Relaxed point defects in W2B (Fddd)

Each is one defect in a periodic cell, named by the atoms that it adds and removes. Nearby atoms may have rearranged, and its site needn't be the most stable one. Unless it was free, the lattice is the bulk crystal's, which may come from another functional.

One interstitial H atom (B12HW24), relaxed in r2SCAN with the lattice free:
37
Lattice="-13.7771 0.0112 0 20.6624 4.0518 -0.0035 20.6657 -0.0098 -7.9239" pbc="T T T"
B 14.314 0.894 -7.91
B 18.906 0.858 -7.888
B 23.494 0.903 -7.907
B 24.75 3.104 -7.877
B 29.326 3.11 -7.884
B 33.939 3.119 -7.893
W 16.635 1.006 -7.268
W 21.222 1.006 -7.261
W 12.046 1.013 -7.249
W 14.359 2.328 -5.951
W 18.955 2.32 -5.959
W 23.539 2.323 -5.956
W 21.245 3.724 -5.892
W 25.842 3.722 -5.887
W 30.429 3.722 -5.886
W 7.45 0.979 -4.577
W 12.039 0.976 -4.582
W 16.63 0.984 -4.589
B 13.271 2.932 -3.956
B 17.866 2.916 -3.964
B 22.439 2.93 -3.957
B 5.128 1.113 -3.932
B 9.714 1.085 -3.93
B 14.318 1.081 -3.934
W 10.932 3.073 -3.356
W 15.539 3.033 -3.304
W 20.127 3.043 -3.31
W -2.874 0.251 -1.981
W 1.744 0.293 -1.986
W 6.343 0.3 -1.988
H 11.452 2.019 -1.985
W 4.037 1.69 -1.932
W 8.611 1.691 -1.932
W 13.267 1.682 -1.928
W 6.351 3.005 -0.614
W 10.927 3.045 -0.574
W 15.543 3.005 -0.61
